Relaxed point defects in NiCu3 (Pm-3m)

Each is one defect in a periodic cell, named by the atoms that it adds and removes. Nearby atoms may have rearranged, and its site needn't be the most stable one. Unless it was free, the lattice is the bulk crystal's, which may come from another functional.

One interstitial H atom (Cu27HNi9), relaxed in r2SCAN with the lattice free:
37
Lattice="10.6917 -3.5303 7.1265 3.565 -7.0591 10.689 10.6924 -10.5881 10.6901" pbc="T T T"
Cu 5.289 -1.777 3.551
Cu 5.341 -3.544 5.345
Cu 5.348 -5.311 7.121
Cu 8.924 -7.058 8.911
Cu 7.129 -5.315 8.895
Cu 10.698 -5.291 8.903
Cu 8.914 -8.832 10.681
Ni 7.135 -7.058 10.681
Ni 10.699 -7.054 10.678
Cu 7.127 -8.834 12.45
Cu 10.697 -8.831 12.401
Cu 12.488 -10.596 12.453
Cu 14.264 -8.828 12.457
Cu 12.486 -7.061 12.453
Cu 12.479 -12.352 14.241
Ni 10.698 -10.576 14.245
Ni 14.26 -10.597 14.244
H 10.696 -8.832 14.243
Cu 12.538 -8.829 14.247
Cu 10.696 -12.361 16.025
Cu 14.256 -12.366 16.031
Cu 12.486 -10.605 16.036
Cu 16.031 -10.597 16.035
Cu 17.823 -12.363 16.087
Ni 14.265 -14.12 17.814
Ni 17.821 -14.14 17.81
Cu 12.474 -12.375 17.808
Cu 16.036 -12.363 17.813
Ni 14.257 -10.607 17.806
Cu 14.266 -15.889 19.6
Cu 16.042 -14.126 19.588
Cu 19.595 -14.135 19.577
Cu 16.048 -15.89 21.364
Cu 19.61 -15.878 21.369
Ni 17.82 -14.132 21.363
Cu 19.598 -17.647 23.141
Ni 21.386 -17.677 24.932

One interstitial N atom (Cu48NNi16), relaxed in r2SCAN with the lattice free:
65
Lattice="-7.1387 0 -7.0785 0 7.1386 -7.0786 0 -7.1387 -7.0785" pbc="T T T"
N -7.132 0.005 -19.464
Ni -7.132 0.005 -17.678
Cu -7.132 -5.348 -15.918
Cu -7.132 -1.781 -15.932
Cu -5.346 0.005 -15.932
Cu -7.132 1.79 -15.932
Ni -7.132 -3.541 -14.173
Cu -5.35 -1.777 -14.164
Ni -7.132 0.005 -14.178
Ni -3.586 0.005 -14.173
Cu -5.35 1.786 -14.164
Ni -7.132 3.55 -14.173
Cu -7.132 -5.204 -12.386
Cu -5.332 -3.54 -12.386
Cu -7.132 -1.771 -12.386
Cu -3.587 -1.795 -12.386
Cu -5.356 0.005 -12.386
Cu -1.923 0.005 -12.386
Cu -7.132 1.78 -12.386
Cu -3.587 1.804 -12.386
Cu -5.332 3.549 -12.386
Cu -7.132 5.213 -12.386
Cu -1.775 -5.352 -10.607
Cu -5.318 -5.321 -10.601
Ni -3.562 -3.565 -10.611
Ni -7.132 -3.541 -10.598
Cu -5.35 -1.777 -10.607
Cu -1.806 -1.809 -10.601
Ni -7.132 0.005 -10.593
Ni -3.586 0.005 -10.598
Cu -5.35 1.786 -10.607
Cu -1.806 1.818 -10.601
Ni -7.132 3.55 -10.598
Ni -3.562 3.574 -10.611
Cu -5.318 5.33 -10.601
Cu -1.779 0.005 -8.854
Cu -1.779 -7.134 -8.839
Cu -3.562 -5.347 -8.846
Cu -5.344 -3.565 -8.846
Cu -1.78 -3.565 -8.846
Cu -7.132 -1.781 -8.839
Cu -3.562 -1.783 -8.846
Cu -5.346 0.005 -8.839
Cu -3.562 1.792 -8.846
Cu -5.344 3.574 -8.846
Cu -1.78 3.574 -8.846
Cu -3.562 5.356 -8.846
Cu -1.806 -5.321 -7.092
Ni -3.562 -3.565 -7.082
Cu -5.318 -1.809 -7.092
Cu -1.775 -1.777 -7.086
Ni -7.132 0.005 -7.094
Ni -3.538 0.005 -7.095
Cu -5.318 1.818 -7.092
Cu -1.775 1.786 -7.086
Ni -3.562 3.574 -7.082
Cu -1.806 5.33 -7.092
Cu -1.792 -3.54 -5.307
Cu -3.538 -1.795 -5.307
Cu -5.201 0.005 -5.307
Cu -1.769 0.005 -5.307
Cu -3.538 1.804 -5.307
Cu -1.792 3.549 -5.307
Cu -1.775 -1.777 -3.529
Ni -3.538 0.005 -3.52

One interstitial He atom (Cu48HeNi16), relaxed in r2SCAN with the lattice free:
65
Lattice="-7.132 0 -7.0875 0 7.1319 -7.0875 0 -7.132 -7.0875" pbc="T T T"
He -7.13 0.009 -19.484
Ni -7.13 -3.58 -17.679
Cu -5.346 -1.775 -17.72
Ni -3.541 0.009 -17.679
Ni -7.13 3.598 -17.679
Ni -7.13 0.009 -17.621
Cu -7.13 -5.333 -15.936
Cu -5.339 -3.557 -15.941
Cu -7.13 -1.78 -15.946
Cu -3.564 -1.782 -15.941
Cu -5.34 0.009 -15.946
Cu -1.787 0.009 -15.936
Cu -7.13 1.798 -15.946
Cu -7.13 5.352 -15.936
Cu -5.346 -5.339 -14.161
Ni -7.13 -3.534 -14.202
Cu -5.352 -1.769 -14.177
Cu -1.781 -1.775 -14.161
Ni -7.13 0.009 -14.171
Ni -3.586 0.009 -14.202
Cu -5.352 1.787 -14.177
Cu -1.781 1.793 -14.161
Ni -7.13 3.552 -14.202
Cu -5.346 5.357 -14.161
Cu -3.539 -5.314 -12.397
Cu -7.13 -5.125 -12.397
Cu -1.806 -3.582 -12.397
Cu -5.321 -3.532 -12.397
Cu -7.13 -1.776 -12.397
Cu -3.589 -1.799 -12.397
Cu -5.345 0.009 -12.397
Cu -1.996 0.009 -12.397
Cu -7.13 1.794 -12.397
Cu -3.589 1.818 -12.397
Cu -5.321 3.55 -12.397
Cu -7.13 5.143 -12.397
Cu -5.346 -5.339 -10.633
Cu -1.775 -5.345 -10.616
Ni -3.564 -3.557 -10.613
Cu -5.352 -1.769 -10.616
Cu -1.781 -1.775 -10.633
Ni -7.13 0.009 -10.622
Ni -3.586 0.009 -10.592
Cu -5.352 1.787 -10.616
Cu -1.781 1.793 -10.633
Ni -3.564 3.575 -10.613
Cu -3.564 -5.332 -8.853
Cu -5.339 -3.557 -8.853
Cu -1.788 -3.557 -8.853
Cu -3.564 -1.782 -8.853
Cu -1.787 0.009 -8.858
Cu -3.564 1.8 -8.853
Cu -1.788 3.575 -8.853
Cu -5.34 0.009 -8.848
Ni -7.13 0.009 -7.173
Ni -3.564 -3.557 -7.093
Cu -1.775 -1.769 -7.09
Ni -3.541 0.009 -7.115
Cu -1.775 1.787 -7.09
Ni -3.564 3.575 -7.093
Cu -1.806 -3.532 -5.309
Cu -3.539 -1.799 -5.309
Cu -5.131 0.009 -5.309
Cu -1.782 0.009 -5.309
Cu -1.775 -1.769 -3.529

One interstitial O atom (Cu48Ni16O), relaxed in r2SCAN with the lattice free:
65
Lattice="-7.1312 0 -7.1105 0 7.1312 -7.1105 0 -7.1312 -7.1105" pbc="T T T"
O -7.124 0.005 -19.552
Ni -7.124 0.005 -17.695
Cu -7.124 -5.338 -15.998
Cu -7.124 -1.784 -15.996
Cu -5.336 0.005 -15.996
Cu -7.124 1.793 -15.996
Ni -7.124 -3.533 -14.242
Cu -5.344 -1.775 -14.227
Ni -7.124 0.005 -14.238
Ni -3.586 0.005 -14.242
Cu -5.344 1.785 -14.227
Ni -7.124 3.542 -14.242
Cu -7.124 -5.157 -12.442
Cu -5.322 -3.536 -12.442
Cu -7.124 -1.772 -12.442
Cu -3.584 -1.797 -12.442
Cu -5.347 0.005 -12.442
Cu -1.963 0.005 -12.442
Cu -7.124 1.781 -12.442
Cu -3.584 1.807 -12.442
Cu -5.322 3.545 -12.442
Cu -7.124 5.166 -12.442
Cu -1.773 -5.347 -10.656
Ni -3.559 -3.561 -10.655
Cu -5.344 -1.775 -10.656
Cu -5.344 1.785 -10.656
Ni -3.559 3.57 -10.655
Cu -5.319 -5.322 -10.65
Ni -7.124 -3.533 -10.641
Cu -1.798 -1.8 -10.65
Ni -7.124 0.005 -10.645
Ni -3.586 0.005 -10.641
Cu -1.798 1.81 -10.65
Ni -7.124 3.542 -10.641
Cu -5.319 5.331 -10.65
Cu -1.781 -7.127 -8.888
Cu -3.559 -5.341 -8.886
Cu -5.338 -3.561 -8.886
Cu -1.779 -3.561 -8.886
Cu -7.124 -1.784 -8.888
Cu -3.559 -1.781 -8.886
Cu -5.336 0.005 -8.888
Cu -1.781 0.005 -8.885
Cu -3.559 1.791 -8.886
Cu -5.338 3.57 -8.886
Cu -1.779 3.57 -8.886
Cu -3.559 5.35 -8.886
Ni -7.124 0.005 -7.189
Cu -1.798 -5.322 -7.123
Ni -3.559 -3.561 -7.118
Cu -5.319 -1.8 -7.123
Cu -1.773 -1.775 -7.117
Ni -3.531 0.005 -7.132
Cu -5.319 1.81 -7.123
Cu -1.773 1.785 -7.117
Ni -3.559 3.57 -7.118
Cu -1.798 5.331 -7.123
Cu -1.795 -3.536 -5.331
Cu -3.533 -1.797 -5.331
Cu -5.155 0.005 -5.331
Cu -1.77 0.005 -5.331
Cu -3.533 1.807 -5.331
Cu -1.795 3.545 -5.331
Cu -1.773 -1.775 -3.545
Ni -3.531 0.005 -3.53

One interstitial B atom (BCu48Ni16), relaxed in r2SCAN with the lattice free:
65
Lattice="-7.1547 0 -7.0521 0 7.1547 -7.0522 0 -7.1547 -7.0521" pbc="T T T"
B -7.152 0 -19.396
Ni -7.152 0 -17.559
Cu -7.152 -5.355 -15.868
Cu -7.152 -1.8 -15.873
Cu -5.353 0 -15.873
Cu -1.797 0 -15.868
Cu -7.152 1.8 -15.873
Cu -7.152 5.355 -15.868
Ni -7.152 -3.555 -14.128
Cu -5.367 -1.786 -14.115
Ni -7.152 0 -14.129
Ni -3.597 0 -14.128
Cu -5.367 1.786 -14.115
Ni -7.152 3.555 -14.128
Cu -7.152 -5.201 -12.344
Cu -5.345 -3.551 -12.344
Cu -7.152 -1.782 -12.344
Cu -3.601 -1.808 -12.344
Cu -5.37 0 -12.344
Cu -1.951 0 -12.344
Cu -7.152 1.782 -12.344
Cu -3.601 1.808 -12.344
Cu -5.345 3.551 -12.344
Cu -7.152 5.201 -12.344
Cu -5.347 -5.349 -10.576
Ni -7.152 -3.555 -10.56
Ni -3.575 -3.577 -10.574
Cu -5.367 -1.786 -10.573
Cu -1.803 -1.805 -10.576
Ni -7.152 0 -10.559
Ni -3.597 0 -10.56
Cu -5.367 1.786 -10.573
Cu -1.803 1.805 -10.576
Ni -7.152 3.555 -10.56
Ni -3.575 3.577 -10.574
Cu -5.347 5.349 -10.576
Cu -3.575 -5.36 -8.818
Cu -5.358 -3.577 -8.818
Cu -1.792 -3.577 -8.818
Cu -3.575 -1.794 -8.818
Cu -5.353 0 -8.816
Cu -1.797 0 -8.82
Cu -3.575 1.795 -8.818
Cu -5.358 3.577 -8.818
Cu -1.792 3.577 -8.818
Cu -3.575 5.36 -8.818
Cu -1.803 -5.349 -7.06
Ni -3.575 -3.577 -7.062
Cu -5.347 -1.805 -7.06
Cu -1.783 -1.786 -7.063
Ni -7.152 0 -7.129
Ni -3.553 0 -7.076
Cu -5.347 1.805 -7.06
Cu -1.783 1.786 -7.063
Ni -3.575 3.577 -7.062
Cu -1.803 5.349 -7.06
Cu -1.805 -3.551 -5.292
Cu -3.549 -1.808 -5.292
Cu -5.199 0 -5.292
Cu -1.78 0 -5.292
Cu -3.549 1.808 -5.292
Cu -1.805 3.551 -5.292
Cu -1.783 -1.786 -3.521
Ni -3.553 0 -3.508
Cu -1.783 1.786 -3.521
